Relaxed structures: Fd-3m MgAl2O4(100) on Pnma SrHfO3(010)

1 cell of MgAl2O4(100) on 1 of SrHfO3(010), with [01-1] along [001]; the film is strained by +1.4% and +1.1% in the plane and −1.3% along its normal. The learned potential PET-MAD placed the film on the substrate, for up to three pairs of terminations. DFT then relaxed up to 6 Å on each side of the interface, with the rest of the substrate held and the rest of the film rigid, and the same atoms of each slab alone.

The interface (18 Al, 10 Hf, 9 Mg, 66 O and 10 Sr atoms), relaxed in r2SCAN+rVV10:
113
Lattice="5.7614 0 0 0 5.779 0 0 0 51.84" pbc="T T F"
O 3.241 2.734 6.704
O 5.402 5.622 6.703
Sr 2.999 0.218 6.843
Sr 5.648 3.11 6.847
O 1.177 1.712 8.465
O 1.706 4.602 8.466
Hf 0.015 0.022 8.699
Hf 2.866 2.91 8.699
O 4.068 1.192 8.986
O 4.577 4.08 8.987
O 0.386 0.096 10.782
Sr 5.743 2.741 10.799
O 2.497 2.986 10.782
Sr 2.902 5.629 10.797
O 4.139 1.263 12.522
O 4.503 4.152 12.522
Hf 0 0 12.813
Hf 2.881 2.889 12.813
O 1.258 1.627 13.105
O 1.622 4.516 13.105
Sr 2.851 0.141 14.85
O 3.273 2.81 14.85
Sr 0.03 3.031 14.85
O 5.369 5.7 14.85
O 1.258 1.627 16.595
O 1.622 4.516 16.595
Hf 0 0 16.886
Hf 2.881 2.889 16.886
O 4.139 1.263 17.178
O 4.503 4.152 17.178
O 0.393 0.079 18.923
Sr 5.731 2.748 18.923
O 2.488 2.969 18.923
Sr 2.91 5.638 18.923
O 4.495 4.169 20.596
O 4.157 1.279 20.757
Hf 2.869 2.902 20.944
Hf 0.007 5.752 20.97
O 1.626 4.524 21.183
O 1.275 1.615 21.257
Sr 2.883 0.093 22.957
Sr 5.718 2.95 22.975
O 3.3 3.083 22.964
O 5.399 5.533 23.037
O 1.384 1.56 24.409
O 1.78 4.618 24.822
Hf 2.737 2.874 24.9
O 4.256 1.36 25.022
Hf 0.062 5.716 25.07
O 4.98 3.879 25.631
Al 4.821 2.327 26.626
O 0.288 1.052 26.796
O 3.036 2.637 26.944
Mg 1.895 1.147 27.801
O 4.863 2.64 28.582
O 4.678 5.051 28.747
Al 3.293 3.813 28.761
O 1.854 5.153 28.802
O 1.772 2.646 29.031
Al 0.356 3.956 29.001
Mg 4.807 0.964 29.695
O 3.142 3.89 30.713
Al 1.878 2.464 30.848
O 0.606 3.959 30.81
Al 1.921 5.364 30.81
O 0.614 1.011 30.905
O 3.184 1.018 30.876
Mg 4.729 3.919 31.831
O 1.895 2.295 32.717
O 1.903 5.524 32.719
Al 0.459 1.021 32.809
Al 3.339 1.021 32.809
O 4.775 2.295 32.901
O 4.783 5.524 32.901
Mg 1.898 3.91 33.8
O 0.289 1.025 34.708
O 3.507 1.017 34.708
Al 4.778 2.465 34.798
Al 4.779 5.355 34.798
O 0.289 3.913 34.888
O 3.507 3.907 34.887
Mg 1.898 1.02 35.796
O 4.783 2.635 36.695
O 4.776 5.185 36.694
Al 0.458 3.91 36.786
Al 3.34 3.91 36.786
O 1.903 2.635 36.878
O 1.895 5.185 36.878
Mg 4.779 1.02 37.776
O 0.626 3.906 38.685
O 3.17 3.914 38.684
Al 1.899 2.465 38.774
Al 1.897 5.354 38.775
O 0.626 1.017 38.864
O 3.17 1.024 38.864
Mg 4.776 3.971 39.763
Al 3.345 1.038 40.747
O 1.89 2.3 40.661
O 1.897 5.52 40.686
Al 0.482 0.999 40.776
O 4.86 2.315 40.772
O 4.787 5.559 40.899
Mg 1.748 3.898 41.768
O 3.526 1.164 42.576
Al 4.836 2.542 42.572
O 0.299 1.081 42.832
O 3.447 3.805 42.782
O 0.14 3.994 42.917
Al 4.692 5.444 42.887
Mg 2.161 1.111 44.004
Al 3.003 3.939 44.515
O 3.612 5.518 44.611
O 2.275 2.605 45.143

The strained slab of Fd-3m MgAl2O4(100) alone (18 Al, 9 Mg and 36 O atoms), relaxed in r2SCAN+rVV10:
63
Lattice="5.7614 0 0 0 5.779 0 0 0 32" pbc="T T F"
O 0.309 1.442 6.639
O 3.172 2.805 7.179
Al 4.748 2.194 7.254
Mg 1.804 1.328 7.768
Al 3.244 3.853 8.901
O 4.695 5.056 8.868
O 4.878 2.604 9
O 1.833 5.224 8.974
O 1.752 2.68 9.214
Al 0.379 3.993 9.222
Mg 4.79 0.895 10.003
O 3.134 3.943 10.893
Al 1.88 2.496 11.042
O 0.605 4.012 11.021
Al 1.918 5.406 11.01
O 0.618 1.04 11.129
O 3.175 1.047 11.102
Mg 4.716 3.935 12.035
O 1.894 2.322 12.928
O 1.901 5.551 12.929
Al 0.458 1.048 13.019
Al 3.338 1.048 13.02
O 4.774 2.322 13.111
O 4.782 5.551 13.111
Mg 1.897 3.937 14.01
O 3.506 1.044 14.918
O 0.288 1.052 14.918
Al 4.777 2.492 15.008
Al 4.778 5.382 15.008
O 0.288 3.94 15.098
O 3.506 3.934 15.098
Mg 1.897 1.047 16.006
O 4.782 2.662 16.906
O 4.774 5.212 16.904
Al 0.457 3.937 16.997
Al 3.338 3.937 16.996
O 1.901 2.662 17.088
O 1.894 5.212 17.088
Mg 4.778 1.047 17.987
O 0.625 3.933 18.895
O 3.169 3.941 18.895
Al 1.898 2.492 18.985
Al 1.896 5.381 18.985
O 0.625 1.044 19.075
O 3.169 1.051 19.075
Mg 4.775 3.998 19.974
O 1.889 2.327 20.871
O 1.896 5.547 20.896
Al 0.481 1.026 20.986
Al 3.344 1.065 20.957
O 4.859 2.342 20.982
O 4.786 5.586 21.11
Mg 1.746 3.925 21.978
O 3.525 1.191 22.787
Al 4.835 2.569 22.783
O 0.298 1.108 23.043
O 3.446 3.832 22.992
O 0.139 4.021 23.127
Al 4.691 5.471 23.097
Mg 2.16 1.138 24.214
Al 3.002 3.966 24.725
O 3.611 5.545 24.822
O 2.273 2.632 25.354

The interface (18 Al, 10 Hf, 9 Mg, 66 O and 10 Sr atoms), relaxed in r2SCAN+rVV10:
113
Lattice="5.7614 0 0 0 5.779 0 0 0 51.84" pbc="T T F"
O 4.234 1.351 6.661
O 4.414 4.239 6.654
Hf 5.706 0.008 6.91
Hf 2.937 2.899 6.91
O 1.383 1.493 7.092
O 1.503 4.384 7.092
Sr 2.836 0.076 8.724
Sr 0.044 2.965 8.72
O 3.25 2.837 8.85
O 5.396 5.722 8.849
O 1.238 1.646 10.59
O 1.643 4.537 10.593
Hf 2.87 2.878 10.895
Hf 0.008 5.767 10.896
O 4.139 1.263 11.174
O 4.503 4.152 11.174
O 0.393 0.079 12.919
Sr 5.731 2.748 12.919
O 2.488 2.969 12.919
Sr 2.91 5.638 12.919
O 4.139 1.263 14.664
O 4.503 4.152 14.664
Hf 0 0 14.955
Hf 2.881 2.889 14.955
O 1.258 1.627 15.247
O 1.622 4.516 15.247
Sr 2.851 0.141 16.992
O 3.273 2.81 16.992
Sr 0.03 3.031 16.992
O 5.369 5.7 16.992
O 1.258 1.627 18.737
O 1.622 4.516 18.737
Hf 0 0 19.029
Hf 2.881 2.889 19.029
O 4.139 1.263 19.32
O 4.503 4.152 19.32
O 0.368 0.089 21.07
Sr 5.755 2.759 21.056
O 2.513 2.95 21.061
Sr 2.895 5.625 21.052
O 4.518 4.13 22.82
O 4.075 1.195 22.875
Hf 5.735 0.011 23.077
Hf 2.875 2.904 23.164
O 1.189 1.662 23.337
O 1.617 4.529 23.291
Sr 2.68 0.225 24.987
Sr 5.726 3.121 25.007
O 3.27 2.777 25.146
O 5.603 5.564 25.22
O 0.954 1.692 26.656
Al 5.449 0.546 26.835
O 3.742 0.256 27.099
Mg 2.531 1.967 27.697
O 5.527 0.463 28.738
O 5.359 3.842 28.674
O 2.487 3.729 28.834
Al 3.905 5.088 28.784
O 2.399 0.503 29.089
Al 1.027 4.944 29.091
Mg 5.466 2.18 29.745
O 3.798 4.984 30.738
Al 2.538 0.662 30.893
O 3.848 2.103 30.929
Al 2.577 3.519 30.863
O 1.263 4.917 30.88
O 1.266 2.111 30.967
Mg 5.375 4.984 31.887
O 2.555 0.824 32.77
O 2.563 3.374 32.772
Al 1.119 2.099 32.862
Al 3.999 2.099 32.862
O 5.436 0.825 32.954
O 5.444 3.374 32.954
Mg 2.559 4.989 33.853
O 0.95 2.095 34.76
O 4.168 2.103 34.761
Al 5.439 0.655 34.851
Al 5.44 3.544 34.85
O 0.95 4.985 34.94
O 4.167 4.992 34.94
Mg 2.558 2.099 35.849
O 5.444 0.485 36.748
O 5.436 3.714 36.747
Al 1.119 4.989 36.839
Al 4 4.989 36.838
O 2.563 0.485 36.93
O 2.555 3.714 36.93
Mg 5.439 2.1 37.829
O 1.287 4.992 38.737
O 3.831 4.984 38.737
Al 2.559 0.655 38.827
Al 2.558 3.545 38.828
O 1.287 2.103 38.917
O 3.83 2.096 38.917
Mg 5.437 4.928 39.816
O 2.55 0.82 40.714
O 2.557 3.379 40.739
O 5.521 0.805 40.825
Al 1.143 2.121 40.828
Al 4.006 2.081 40.799
O 5.448 3.34 40.952
Mg 2.408 5.001 41.821
Al 5.497 0.578 42.625
O 4.187 1.956 42.629
O 4.108 5.094 42.835
O 0.959 2.039 42.885
Al 5.352 3.454 42.94
O 0.8 4.905 42.969
Mg 2.822 2.009 44.057
Al 3.663 4.96 44.567
O 4.273 3.38 44.664
O 2.935 0.515 45.196
